Relaxed crystal structures

MgNiHg4 (Cmmm), relaxed in r2SCAN:
{"group": "Cmmm", "cell": {"a": 4.513, "b": 23.763, "c": 4.552}, "sites": [["Mg", "2a", 0, 0, 0], ["Mg", "2c", 0.5, 0, 0.5], ["Ni", "4i", 0, 0.1413, 0], ["Hg", "4j", 0, 0.079, 0.5], ["Hg", "4i", 0, 0.4199, 0], ["Hg", "4j", 0, 0.2016, 0.5], ["Hg", "4i", 0, 0.2963, 0]]}

Co2NiPt4Au2 (C2/m), relaxed in r2SCAN:
{"group": "C2/m", "cell": {"a": 4.777, "b": 8.332, "c": 6.641, "beta": 90.44}, "sites": [["Ni", "2a", 0, 0, 0], ["Co", "4g", 0, 0.3209, 0], ["Au", "4i", 0.3326, 0, 0.3159], ["Pt", "8j", 0.8323, 0.1664, 0.313]]}

Co2NiPt4Cu2 (P-3m1), relaxed in r2SCAN:
{"group": "P-3m1", "cell": {"a": 2.684, "c": 19.172}, "sites": [["Ni", "1a", 0, 0, 0], ["Cu", "2d", "1/3", "2/3", 0.1004], ["Pt", "2d", "1/3", "2/3", 0.7857], ["Co", "2c", 0, 0, 0.3254], ["Pt", "2d", "1/3", "2/3", 0.4349]]}

Ni2RuPt4Ag2 (P-3m1), relaxed in r2SCAN:
{"group": "P-3m1", "cell": {"a": 2.75, "c": 20.084}, "sites": [["Ru", "1a", 0, 0, 0], ["Pt", "2d", "1/3", "2/3", 0.1107], ["Ni", "2d", "1/3", "2/3", 0.7848], ["Pt", "2c", 0, 0, 0.3171], ["Ag", "2d", "1/3", "2/3", 0.4391]]}

NiPt2Ag (R-3m), relaxed in r2SCAN:
{"group": "R-3m", "cell": {"a": 2.766, "c": 53.608}, "sites": [["Ni", "6c", 0, 0, 0.0603], ["Ag", "6c", 0, 0, 0.1894], ["Pt", "6c", 0, 0, 0.3109], ["Pt", "6c", 0, 0, 0.4317]]}

Ni3Rh2Pt4Ag2 (R-3m), relaxed in r2SCAN:
{"group": "R-3m", "cell": {"a": 2.732, "c": 72.889}, "sites": [["Ni", "3a", 0, 0, 0], ["Ni", "6c", 0, 0, 0.0876], ["Ag", "6c", 0, 0, 0.1835], ["Pt", "6c", 0, 0, 0.2739], ["Rh", "6c", 0, 0, 0.3608], ["Pt", "6c", 0, 0, 0.4493]]}

Ni8Pt19Ag8Be (P-3m1), relaxed in r2SCAN:
{"group": "P-3m1", "cell": {"a": 5.512, "c": 20.101}, "sites": [["Be", "1a", 0, 0, 0], ["Pt", "3e", 0.5, 0, 0], ["Pt", "6i", 0.1657, 0.8343, 0.1132], ["Pt", "2d", "1/3", "2/3", 0.8844], ["Ni", "6i", 0.8353, 0.1647, 0.2154], ["Ni", "2d", "1/3", "2/3", 0.2158], ["Pt", "2c", 0, 0, 0.3177], ["Pt", "6i", 0.5001, 0.4999, 0.3173], ["Ag", "6i", 0.1667, 0.8333, 0.4393], ["Ag", "2d", "1/3", "2/3", 0.5608]]}

MgNi8Pt19Ag8 (P-3m1), relaxed in r2SCAN:
{"group": "P-3m1", "cell": {"a": 5.531, "c": 20.162}, "sites": [["Mg", "1a", 0, 0, 0], ["Pt", "3e", 0.5, 0, 0], ["Pt", "6i", 0.1673, 0.8327, 0.1163], ["Pt", "2d", "1/3", "2/3", 0.8846], ["Ni", "6i", 0.8333, 0.1667, 0.2167], ["Ni", "2d", "1/3", "2/3", 0.2185], ["Pt", "2c", 0, 0, 0.3181], ["Pt", "6i", 0.5002, 0.4998, 0.3186], ["Ag", "6i", 0.1666, 0.8334, 0.4396], ["Ag", "2d", "1/3", "2/3", 0.5602]]}

MgNi10Pt17Ag8 (P-3m1), relaxed in r2SCAN:
{"group": "P-3m1", "cell": {"a": 5.498, "c": 20.058}, "sites": [["Mg", "1a", 0, 0, 0], ["Pt", "3e", 0.5, 0, 0], ["Pt", "6i", 0.167, 0.833, 0.1151], ["Ni", "2d", "1/3", "2/3", 0.8893], ["Ni", "6i", 0.8266, 0.1734, 0.2134], ["Ni", "2d", "1/3", "2/3", 0.2166], ["Pt", "2c", 0, 0, 0.3153], ["Pt", "6i", 0.5002, 0.4998, 0.3172], ["Ag", "6i", 0.1664, 0.8336, 0.4389], ["Ag", "2d", "1/3", "2/3", 0.5604]]}

MgNi8Pt19Ag6Au2 (P-3m1), relaxed in r2SCAN:
{"group": "P-3m1", "cell": {"a": 5.535, "c": 20.186}, "sites": [["Mg", "1a", 0, 0, 0], ["Pt", "3e", 0.5, 0, 0], ["Pt", "6i", 0.1673, 0.8327, 0.1161], ["Pt", "2d", "1/3", "2/3", 0.8848], ["Ni", "6i", 0.8334, 0.1666, 0.2163], ["Ni", "2d", "1/3", "2/3", 0.2184], ["Pt", "2c", 0, 0, 0.3174], ["Pt", "6i", 0.5003, 0.4997, 0.318], ["Ag", "6i", 0.1666, 0.8334, 0.4394], ["Au", "2d", "1/3", "2/3", 0.5609]]}

HfCo2Ni6Pt19Ag6Au2 (P-3m1), relaxed in r2SCAN:
{"group": "P-3m1", "cell": {"a": 5.554, "c": 20.231}, "sites": [["Hf", "1a", 0, 0, 0], ["Pt", "3e", 0.5, 0, 0], ["Pt", "6i", 0.1671, 0.8329, 0.116], ["Pt", "2d", "1/3", "2/3", 0.8823], ["Ni", "6i", 0.8342, 0.1658, 0.2173], ["Co", "2d", "1/3", "2/3", 0.2197], ["Pt", "2c", 0, 0, 0.3179], ["Pt", "6i", 0.501, 0.499, 0.3188], ["Ag", "6i", 0.1666, 0.8334, 0.4393], ["Au", "2d", "1/3", "2/3", 0.56]]}

MgNi18Pt33Ag8 (P-3m1), relaxed in r2SCAN:
{"group": "P-3m1", "cell": {"a": 5.487, "c": 33.136}, "sites": [["Mg", "1a", 0, 0, 0], ["Pt", "3e", 0.5, 0, 0], ["Pt", "6i", 0.167, 0.833, 0.0699], ["Ni", "2d", "1/3", "2/3", 0.9328], ["Ni", "6i", 0.8267, 0.1733, 0.1297], ["Ni", "2d", "1/3", "2/3", 0.1314], ["Pt", "2c", 0, 0, 0.1913], ["Pt", "6i", 0.5001, 0.4999, 0.1924], ["Pt", "6i", 0.1664, 0.8336, 0.2653], ["Pt", "2d", "1/3", "2/3", 0.7348], ["Ni", "6i", 0.8331, 0.1669, 0.3269], ["Ni", "2d", "1/3", "2/3", 0.3268], ["Pt", "2c", 0, 0, 0.3888], ["Pt", "6i", 0.5, 0.5, 0.3888], ["Ag", "6i", 0.1667, 0.8333, 0.463], ["Ag", "2d", "1/3", "2/3", 0.537]]}

MgNi21Pt42Ag8 (P3m1), relaxed in r2SCAN:
{"group": "P3m1", "cell": {"a": 5.495, "c": 39.697}, "sites": [["Mg", "1a", 0, 0, -0.0004], ["Pt", "3d", 0.5009, 0.4991, 0.0002], ["Pt", "3d", 0.1672, 0.8328, 0.0584], ["Ni", "1c", "2/3", "1/3", 0.056], ["Ni", "3d", 0.8265, 0.1735, 0.1081], ["Ni", "1b", "1/3", "2/3", 0.1097], ["Pt", "1a", 0, 0, 0.1594], ["Pt", "3d", 0.5001, 0.4999, 0.1604], ["Pt", "3d", 0.1664, 0.8336, 0.2211], ["Pt", "1c", "2/3", "1/3", 0.221], ["Ni", "3d", 0.8332, 0.1668, 0.2726], ["Ni", "1b", "1/3", "2/3", 0.2725], ["Pt", "1a", 0, 0, 0.3241], ["Pt", "3d", 0.5, 0.5, 0.3241], ["Pt", "3d", 0.1667, 0.8333, 0.385], ["Pt", "1c", "2/3", "1/3", 0.385], ["Ni", "3d", 0.8333, 0.1667, 0.4364], ["Ni", "1b", "1/3", "2/3", 0.4364], ["Pt", "1a", 0, 0, 0.4881], ["Pt", "3d", 0.5, 0.5, 0.4881], ["Ag", "3d", 0.1667, 0.8333, 0.55], ["Ag", "1c", "2/3", "1/3", 0.55], ["Ag", "3d", 0.8333, 0.1667, 0.6117], ["Ag", "1b", "1/3", "2/3", 0.6117], ["Pt", "1a", 0, 0, 0.6735], ["Pt", "3d", 0.5, 0.5, 0.6735], ["Ni", "3d", 0.1668, 0.8332, 0.7253], ["Ni", "1c", "2/3", "1/3", 0.7253], ["Pt", "3d", 0.8334, 0.1666, 0.7766], ["Pt", "1b", "1/3", "2/3", 0.7768], ["Pt", "1a", 0, 0, 0.8377], ["Pt", "3d", 0.4999, 0.5001, 0.8375], ["Ni", "3d", 0.1666, 0.8334, 0.8893], ["Ni", "1c", "2/3", "1/3", 0.8884], ["Pt", "3d", 0.8326, 0.1674, 0.9407], ["Pt", "1b", "1/3", "2/3", 0.941]]}
